Relaxed crystal structures

MgZnS2 (I-42d), relaxed in r2SCANh:
{"group": "I-42d", "cell": {"a": 5.538, "c": 11.012}, "sites": [["Mg", "4a", 0, 0, 0], ["Zn", "4b", 0, 0, 0.5], ["S", "8d", 0.2649, 0.25, 0.125]]}

MgBeSe2 (I-42d), relaxed in r2SCANh:
{"group": "I-42d", "cell": {"a": 5.641, "c": 10.718}, "sites": [["Mg", "4a", 0, 0, 0], ["Be", "4b", 0, 0, 0.5], ["Se", "8d", 0.2968, 0.25, 0.125]]}

MgBeS2 (Pna21), relaxed in r2SCANh:
{"group": "Pna2_1", "cell": {"a": 6.371, "b": 7.547, "c": 6.034}, "sites": [["Mg", "4a", 0.0907, 0.6213, 0.993], ["Be", "4a", 0.0735, 0.1259, -0.0021], ["S", "4a", 0.0549, 0.103, 0.3487], ["S", "4a", 0.1046, 0.648, 0.3981]]}

MgBeS2 (I-42d), relaxed in r2SCANh:
{"group": "I-42d", "cell": {"a": 5.354, "c": 10.09}, "sites": [["Mg", "4a", 0, 0, 0], ["Be", "4b", 0, 0, 0.5], ["S", "8d", 0.2987, 0.25, 0.125]]}

MgBeSe2 (Pna21), relaxed in r2SCANh:
{"group": "Pna2_1", "cell": {"a": 6.743, "b": 7.935, "c": 6.377}, "sites": [["Mg", "4a", 0.089, 0.6216, 0.993], ["Be", "4a", 0.0732, 0.1259, 0.9968], ["Se", "4a", 0.0585, 0.1041, 0.3486], ["Se", "4a", 0.1055, 0.647, 0.3955]]}

BaMgS2 (I-42d), relaxed in r2SCANh:
{"group": "I-42d", "cell": {"a": 7.197, "c": 8.323}, "sites": [["Ba", "4a", 0, 0, 0], ["Mg", "4b", 0, 0, 0.5], ["S", "8d", 0.3208, 0.25, 0.125]]}

BaMgS2 (Fdd2), relaxed in r2SCANh:
{"group": "Fdd2", "cell": {"a": 10.838, "b": 9.087, "c": 8.853}, "sites": [["Ba", "8a", 0, 0, 0], ["Mg", "8a", 0, 0, 0.4534], ["S", "16b", 0.2838, 0.9691, 0.0426]]}

MgZnS2 (Pmc21), relaxed in r2SCANh:
{"group": "Pmc2_1", "cell": {"a": 3.91, "b": 6.799, "c": 6.357}, "sites": [["Mg", "2a", 0, 0.3292, 0], ["Zn", "2b", 0.5, 0.836, 0.0003], ["S", "2a", 0, 0.3267, 0.3855], ["S", "2b", 0.5, 0.8432, 0.3687]]}

MgZnS2 (P41212), relaxed in r2SCANh:
{"group": "P4_12_12", "cell": {"a": 6.672, "c": 7.921}, "sites": [["Zn", "4a", 0.1755, 0.1755, 0], ["Mg", "4a", 0.8294, 0.8294, 0], ["S", "8b", 0.3201, 0.3023, 0.7567]]}

MgZnS2 (Pca21), relaxed in r2SCANh:
{"group": "Pca2_1", "cell": {"a": 6.762, "b": 7.836, "c": 12.737}, "sites": [["Zn", "4a", 0.9128, 0.875, 0], ["Mg", "4a", 0.9172, 0.3745, 0.0001], ["Zn", "4a", 0.2487, 0.3756, 0.2501], ["Mg", "4a", 0.2482, 0.8743, 0.249], ["S", "4a", 0.9083, 0.8673, 0.1844], ["S", "4a", 0.9207, 0.3828, 0.1915], ["S", "4a", 0.245, 0.3685, 0.434], ["S", "4a", 0.2573, 0.8817, 0.4414]]}
